Relaxed structures: P63/mmc Hf(10-10) on F-43m BN(100)

5 cells of Hf(10-10) on 12 of BN(100), with [2-423] along [02-1]; the film is strained by +1.5% and −3.5% in the plane and +0.4% along its normal. The learned potential PET-MAD placed the film on the substrate, for up to three pairs of terminations. DFT then relaxed up to 6 Å on each side of the interface, with the rest of the substrate held and the rest of the film rigid, and the same atoms of each slab alone.

The interface (B96Hf50N96), relaxed in r2SCAN+rVV10:
242
Lattice="-2.5531 7.6592 0 -10.2122 0 0 0 0 40.32" pbc="T T F"
N -7.662 1.281 6.506
N -2.555 1.281 6.506
N -10.215 3.834 6.506
N -5.109 3.834 6.506
N -7.662 6.387 6.506
N -2.555 6.387 6.506
B -8.655 1.277 7.459
B -6.669 1.278 7.459
B -3.549 1.277 7.459
B -1.563 1.278 7.459
B -11.208 3.83 7.459
B -9.222 3.831 7.459
B -6.102 3.83 7.459
B -4.116 3.831 7.459
B -11.775 6.384 7.459
B -8.655 6.383 7.459
B -6.669 6.384 7.459
B -3.549 6.383 7.459
N -8.936 0 8.285
N -6.384 0 8.285
N -3.83 0 8.285
N -1.278 0 8.285
N -8.937 2.553 8.285
N -6.383 2.553 8.285
N -3.831 2.553 8.285
N -1.277 2.553 8.285
N -11.49 5.106 8.285
N -8.936 5.106 8.285
N -6.384 5.106 8.285
N -3.83 5.106 8.285
B -10.212 0.021 9.209
B -5.106 0.021 9.209
B -10.212 2.533 9.209
B -5.106 2.533 9.209
B -7.659 2.574 9.209
B -2.553 2.574 9.209
B -10.212 5.127 9.209
B -7.659 5.086 9.209
B -5.106 5.127 9.209
B -2.553 5.086 9.209
B -10.212 7.639 9.209
B -5.106 7.639 9.209
N -10.213 1.276 10.099
N -7.66 1.277 10.089
N -5.107 1.276 10.099
N -2.554 1.277 10.089
N -10.213 3.83 10.089
N -7.66 3.829 10.099
N -5.107 3.83 10.089
N -2.554 3.829 10.099
N -10.213 6.383 10.099
N -7.66 6.383 10.089
N -5.107 6.383 10.099
N -2.554 6.383 10.089
B -8.936 1.276 10.999
B -6.383 1.276 10.999
B -3.83 1.276 10.999
B -1.276 1.276 10.999
B -8.936 3.83 10.999
B -6.383 3.83 10.999
B -3.83 3.83 10.999
B -1.276 3.83 10.999
B -11.489 6.383 10.999
B -8.936 6.383 10.999
B -6.383 6.383 10.999
B -3.83 6.383 10.999
N -8.936 0 11.901
N -6.383 0 11.901
N -3.83 0 11.901
N -1.277 0 11.901
N -8.936 2.553 11.901
N -6.383 2.553 11.901
N -3.83 2.553 11.901
N -1.276 2.553 11.901
N -11.489 5.106 11.901
N -8.936 5.106 11.901
N -6.383 5.106 11.901
N -3.83 5.106 11.901
B -7.659 0 12.804
B -5.106 0 12.804
B -2.553 0 12.804
B 0 0 12.804
B -10.212 2.553 12.804
B -7.659 2.553 12.804
B -5.106 2.553 12.804
B -2.553 2.553 12.804
B -10.212 5.106 12.804
B -7.659 5.106 12.804
B -5.106 5.106 12.804
B -2.553 5.106 12.804
N -10.212 1.276 13.707
N -7.659 1.276 13.707
N -5.106 1.276 13.707
N -2.553 1.276 13.707
N -10.212 3.83 13.707
N -7.659 3.83 13.707
N -5.106 3.83 13.707
N -2.553 3.83 13.707
N -10.212 6.383 13.707
N -7.659 6.383 13.707
N -5.106 6.383 13.707
N -2.553 6.383 13.707
B -8.936 1.276 14.609
B -6.383 1.276 14.609
B -3.83 1.276 14.609
B -1.276 1.276 14.609
B -8.936 3.83 14.609
B -6.383 3.83 14.609
B -3.83 3.83 14.609
B -1.276 3.83 14.609
B -11.489 6.383 14.609
B -8.936 6.383 14.609
B -6.383 6.383 14.609
B -3.83 6.383 14.609
N -8.936 0 15.512
N -6.383 0 15.512
N -3.83 0 15.512
N -1.276 0 15.512
N -8.936 2.553 15.512
N -6.383 2.553 15.512
N -3.83 2.553 15.512
N -1.276 2.553 15.512
N -11.489 5.106 15.512
N -8.936 5.106 15.512
N -6.383 5.106 15.512
N -3.83 5.106 15.512
B -7.659 0 16.415
B -5.106 0 16.415
B -2.553 0 16.415
B 0 0 16.415
B -10.212 2.553 16.415
B -7.659 2.553 16.415
B -5.106 2.553 16.415
B -2.553 2.553 16.415
B -10.212 5.106 16.415
B -7.659 5.106 16.415
B -5.106 5.106 16.415
B -2.553 5.106 16.415
N -10.22 1.281 17.316
N -7.661 1.273 17.309
N -5.099 1.27 17.329
N -2.561 1.286 17.326
N -10.216 3.823 17.315
N -7.66 3.83 17.324
N -5.099 3.832 17.317
N -2.551 3.829 17.33
N -10.193 6.383 17.296
N -7.662 6.379 17.326
N -5.122 6.383 17.313
N -2.557 6.385 17.297
B -8.936 1.265 18.21
B -6.387 1.259 18.208
B -1.292 1.285 18.22
B -11.48 3.841 18.229
B -8.957 3.813 18.22
B -6.361 3.832 18.21
B -3.829 3.846 18.242
B -11.467 6.388 18.163
B -8.931 6.37 18.226
B -6.393 6.386 18.237
B -3.851 6.38 18.189
B -3.825 1.291 18.253
N -8.948 2.519 19.129
N -6.368 2.535 19.081
N -8.934 5.08 19.137
N -3.837 5.139 19.126
N -11.455 5.153 19.058
N -11.487 7.641 19.077
N -3.855 7.656 19.072
N -3.846 0.006 19.165
N -3.823 2.582 19.178
N -1.276 2.554 19.167
N -6.357 5.106 19.153
N -8.966 7.628 19.152
B -7.621 2.631 19.911
B -2.512 5.233 19.932
B -2.567 7.596 19.895
B -5.124 2.512 20.025
B -7.638 4.963 19.97
B -10.221 5.199 19.984
B -10.271 7.577 20.037
B -5.07 7.582 19.991
B -5.181 0.061 20.053
B -10.258 2.409 20.069
B -2.526 2.715 20.073
B -5.078 5.191 20.082
N -2.381 4.078 20.839
N -10.267 1.059 20.909
N -5.246 1.319 20.95
N -7.58 3.713 20.896
N -10.296 6.307 21.012
N -5.009 6.47 20.992
Hf -8.811 2.198 22.022
Hf -3.801 0.385 22.113
Hf -2.268 6.767 22.087
Hf -7.817 5.329 22.263
Hf -6.88 0.108 22.435
Hf -6.035 2.94 22.389
Hf -10.681 4.477 22.425
Hf -3.219 3.494 22.499
Hf -1.282 1.522 22.724
Hf -5.022 5.627 22.925
Hf -9.285 0.583 24.652
Hf -8.323 3.668 24.674
Hf -7.333 6.821 24.742
Hf -3.905 2.034 24.772
Hf -2.562 5.202 24.763
Hf -0.946 2.836 25.516
Hf -10.075 5.959 25.491
Hf -4.464 7.492 25.458
Hf -6.595 1.383 25.582
Hf -5.502 4.46 25.602
Hf -4.233 0.591 27.441
Hf -8.829 2.123 27.441
Hf -3.212 3.655 27.441
Hf -7.808 5.187 27.441
Hf -12.403 6.718 27.441
Hf -1.424 1.358 28.345
Hf -6.019 2.89 28.345
Hf -10.615 4.422 28.345
Hf -4.998 5.954 28.345
Hf -9.594 7.486 28.345
Hf -9.342 0.587 30.187
Hf -3.725 2.119 30.187
Hf -8.321 3.651 30.187
Hf -2.704 5.183 30.187
Hf -7.299 6.715 30.187
Hf -6.532 1.356 31.128
Hf -11.127 2.887 31.128
Hf -5.51 4.419 31.128
Hf -10.106 5.951 31.128
Hf -4.489 7.483 31.128
Hf -4.232 0.578 32.927
Hf -8.828 2.11 32.927
Hf -3.211 3.642 32.927
Hf -7.807 5.174 32.927
Hf -12.402 6.705 32.927
Hf -1.423 1.345 33.85
Hf -6.019 2.877 33.85
Hf -10.614 4.409 33.85
Hf -4.997 5.94 33.85
Hf -9.593 7.472 33.85

The strained slab of P63/mmc Hf(10-10) alone (Hf50), relaxed in r2SCAN+rVV10:
50
Lattice="-2.5531 7.6592 0 -10.2122 0 0 0 0 25.6" pbc="T T F"
Hf -4.325 0.432 6.882
Hf -8.92 1.964 6.882
Hf -3.304 3.494 6.883
Hf -7.9 5.026 6.881
Hf -2.283 6.559 6.882
Hf -1.516 1.197 7.745
Hf -6.112 2.729 7.745
Hf -10.707 4.261 7.745
Hf -5.091 5.793 7.745
Hf -9.686 7.324 7.745
Hf -9.43 0.43 9.574
Hf -3.814 1.963 9.574
Hf -8.409 3.494 9.573
Hf -2.793 5.027 9.574
Hf -7.388 6.558 9.573
Hf -6.622 1.196 10.495
Hf -1.005 2.729 10.495
Hf -5.601 4.26 10.495
Hf -10.196 5.792 10.495
Hf -4.58 7.324 10.495
Hf -4.325 0.43 12.354
Hf -8.92 1.962 12.354
Hf -3.304 3.494 12.354
Hf -7.899 5.026 12.354
Hf -2.282 6.557 12.354
Hf -1.515 1.197 13.259
Hf -6.111 2.729 13.259
Hf -10.706 4.261 13.259
Hf -5.09 5.792 13.259
Hf -9.685 7.324 13.259
Hf -9.433 0.426 15.1
Hf -3.817 1.958 15.1
Hf -8.412 3.49 15.1
Hf -2.796 5.021 15.1
Hf -7.391 6.553 15.1
Hf -6.623 1.194 16.042
Hf -1.006 2.726 16.042
Hf -5.602 4.258 16.042
Hf -10.197 5.79 16.042
Hf -4.581 7.322 16.042
Hf -4.324 0.417 17.84
Hf -8.919 1.949 17.84
Hf -3.303 3.481 17.84
Hf -7.898 5.012 17.84
Hf -2.281 6.544 17.84
Hf -1.515 1.184 18.763
Hf -6.11 2.716 18.763
Hf -10.706 4.247 18.763
Hf -5.089 5.779 18.763
Hf -9.684 7.311 18.763

The interface (B96Hf50N96), relaxed in r2SCAN+rVV10:
242
Lattice="-2.5531 7.6592 0 -10.2122 0 0 0 0 40.32" pbc="T T F"
B -5.109 0.002 6.658
B -0.003 0.002 6.658
B -7.662 2.555 6.658
B -2.556 2.555 6.658
B -10.215 5.108 6.658
B -5.109 5.108 6.658
N -10.214 1.27 7.042
N -7.66 1.286 7.039
N -5.107 1.27 7.042
N -2.554 1.286 7.039
N -10.213 3.839 7.039
N -7.661 3.823 7.042
N -5.107 3.839 7.039
N -2.554 3.823 7.042
N -10.214 6.376 7.042
N -7.66 6.392 7.039
N -5.107 6.376 7.042
N -2.554 6.392 7.039
B -8.936 1.277 7.947
B -6.382 1.277 7.947
B -3.83 1.277 7.947
B -1.276 1.277 7.947
B -8.935 3.83 7.947
B -6.383 3.83 7.947
B -3.829 3.83 7.947
B -1.277 3.83 7.947
B -11.488 6.383 7.947
B -8.936 6.383 7.947
B -6.382 6.383 7.947
B -3.83 6.383 7.947
N -8.923 0 8.854
N -6.395 0 8.854
N -3.817 0 8.854
N -1.289 0 8.854
N -8.948 2.553 8.854
N -6.37 2.553 8.854
N -3.842 2.553 8.854
N -1.264 2.553 8.854
N -11.502 5.106 8.854
N -8.923 5.106 8.854
N -6.395 5.106 8.854
N -3.817 5.106 8.854
B -7.658 0.001 9.761
B -5.106 0 9.761
B -2.552 0.001 9.761
B 0 0 9.761
B -10.211 2.554 9.761
B -7.659 2.553 9.761
B -5.105 2.554 9.761
B -2.553 2.553 9.761
B -10.212 5.106 9.761
B -7.658 5.107 9.761
B -5.106 5.106 9.761
B -2.552 5.107 9.761
N -10.212 1.276 10.651
N -7.659 1.276 10.651
N -5.106 1.276 10.651
N -2.553 1.276 10.651
N -10.212 3.83 10.651
N -7.659 3.83 10.651
N -5.106 3.83 10.651
N -2.553 3.83 10.651
N -10.212 6.383 10.651
N -7.659 6.383 10.651
N -5.106 6.383 10.651
N -2.553 6.383 10.651
B -8.936 1.276 11.553
B -6.383 1.276 11.553
B -3.83 1.276 11.553
B -1.276 1.276 11.553
B -8.936 3.83 11.553
B -6.383 3.83 11.553
B -3.83 3.83 11.553
B -1.276 3.83 11.553
B -11.489 6.383 11.553
B -8.936 6.383 11.553
B -6.383 6.383 11.553
B -3.83 6.383 11.553
N -8.936 0 12.456
N -6.383 0 12.456
N -3.83 0 12.456
N -1.277 0 12.456
N -8.936 2.553 12.456
N -6.383 2.553 12.456
N -3.83 2.553 12.456
N -1.276 2.553 12.456
N -11.489 5.106 12.456
N -8.936 5.106 12.456
N -6.383 5.106 12.456
N -3.83 5.106 12.456
B -7.659 0 13.359
B -5.106 0 13.359
B -2.553 0 13.359
B 0 0 13.359
B -10.212 2.553 13.359
B -7.659 2.553 13.359
B -5.106 2.553 13.359
B -2.553 2.553 13.359
B -10.212 5.106 13.359
B -7.659 5.106 13.359
B -5.106 5.106 13.359
B -2.553 5.106 13.359
N -10.212 1.276 14.261
N -7.659 1.276 14.261
N -5.106 1.276 14.261
N -2.553 1.276 14.261
N -10.212 3.83 14.261
N -7.659 3.83 14.261
N -5.106 3.83 14.261
N -2.553 3.83 14.261
N -10.212 6.383 14.261
N -7.659 6.383 14.261
N -5.106 6.383 14.261
N -2.553 6.383 14.261
B -8.936 1.276 15.164
B -6.383 1.276 15.164
B -3.83 1.276 15.164
B -1.276 1.276 15.164
B -8.936 3.83 15.164
B -6.383 3.83 15.164
B -3.83 3.83 15.164
B -1.276 3.83 15.164
B -11.489 6.383 15.164
B -8.936 6.383 15.164
B -6.383 6.383 15.164
B -3.83 6.383 15.164
N -8.936 0 16.067
N -6.383 0 16.067
N -3.83 0 16.067
N -1.276 0 16.067
N -8.936 2.553 16.067
N -6.383 2.553 16.067
N -3.83 2.553 16.067
N -1.276 2.553 16.067
N -11.489 5.106 16.067
N -8.936 5.106 16.067
N -6.383 5.106 16.067
N -3.83 5.106 16.067
B -10.212 0.006 16.966
B -7.656 0.002 16.969
B -2.547 2.547 16.972
B -10.216 2.554 16.973
B -7.658 2.558 16.962
B -5.109 2.552 16.965
B -10.211 5.104 16.969
B -7.661 5.103 16.969
B -5.106 5.102 16.968
B -2.554 5.103 16.973
B -7.662 7.654 16.963
B -5.104 7.656 16.973
N -10.216 1.267 17.87
N -7.648 1.292 17.855
N -5.111 1.264 17.856
N -2.549 1.275 17.876
N -10.212 3.846 17.877
N -7.663 3.825 17.87
N -5.113 3.834 17.864
N -2.551 3.813 17.871
N -10.207 6.372 17.875
N -7.666 6.387 17.87
N -5.103 6.373 17.872
N -2.55 6.398 17.869
B -8.928 1.295 18.743
B -6.377 1.281 18.767
B -3.84 1.277 18.76
B -1.27 1.268 18.804
B -11.487 3.832 18.784
B -8.938 3.837 18.786
B -6.394 3.831 18.772
B -3.84 3.813 18.76
B -11.487 6.371 18.763
B -8.926 6.363 18.791
B -6.395 6.384 18.762
B -3.824 6.382 18.789
N -8.85 0.035 19.61
N -3.795 0.002 19.625
N -8.986 2.556 19.641
N -6.339 2.556 19.642
N -3.782 5.084 19.62
N -6.397 0.014 19.705
N -3.885 2.534 19.665
N -1.219 2.558 19.663
N -11.534 5.124 19.706
N -8.904 5.097 19.708
N -6.465 5.12 19.673
N -3.849 7.637 19.752
B -10.198 7.487 20.445
B -2.577 5.041 20.513
B -5.167 7.638 20.534
B -5.126 2.546 20.57
B -10.199 2.585 20.561
B -7.69 5.092 20.632
Hf -5.116 5.06 21.246
Hf -7.66 2.534 21.296
Hf -2.534 2.482 21.317
Hf -12.456 7.599 21.406
Hf -7.499 7.605 21.396
Hf -10.172 5.181 21.475
Hf -2.835 4.98 22.949
Hf -4.704 7.491 22.924
Hf -10.255 2.582 23.025
Hf -5.13 2.676 23.044
Hf -7.46 4.761 23.481
Hf -11.452 6.512 24.51
Hf -7.908 1.7 24.579
Hf -2.545 2.964 24.826
Hf -3.861 0.404 24.91
Hf -4.695 5.566 25.317
Hf -0.793 0.783 25.552
Hf -9.964 3.965 25.592
Hf -8.882 6.909 25.609
Hf -5.44 2.699 25.817
Hf -8.705 0.264 27.456
Hf -3.088 1.796 27.456
Hf -7.684 3.328 27.456
Hf -2.067 4.86 27.456
Hf -6.662 6.392 27.456
Hf -5.896 1.031 28.36
Hf -10.491 2.563 28.36
Hf -4.874 4.095 28.36
Hf -9.47 5.627 28.36
Hf -3.853 7.159 28.36
Hf -3.601 0.26 30.202
Hf -8.197 1.792 30.202
Hf -2.58 3.324 30.202
Hf -7.176 4.856 30.202
Hf -11.771 6.388 30.202
Hf -0.791 1.029 31.143
Hf -5.386 2.561 31.143
Hf -9.982 4.093 31.143
Hf -4.365 5.624 31.143
Hf -8.961 7.156 31.143
Hf -8.704 0.251 32.942
Hf -3.087 1.783 32.942
Hf -7.683 3.315 32.942
Hf -2.066 4.847 32.942
Hf -6.662 6.379 32.942
Hf -5.895 1.018 33.865
Hf -10.49 2.55 33.865
Hf -4.873 4.082 33.865
Hf -9.469 5.614 33.865
Hf -3.852 7.145 33.865
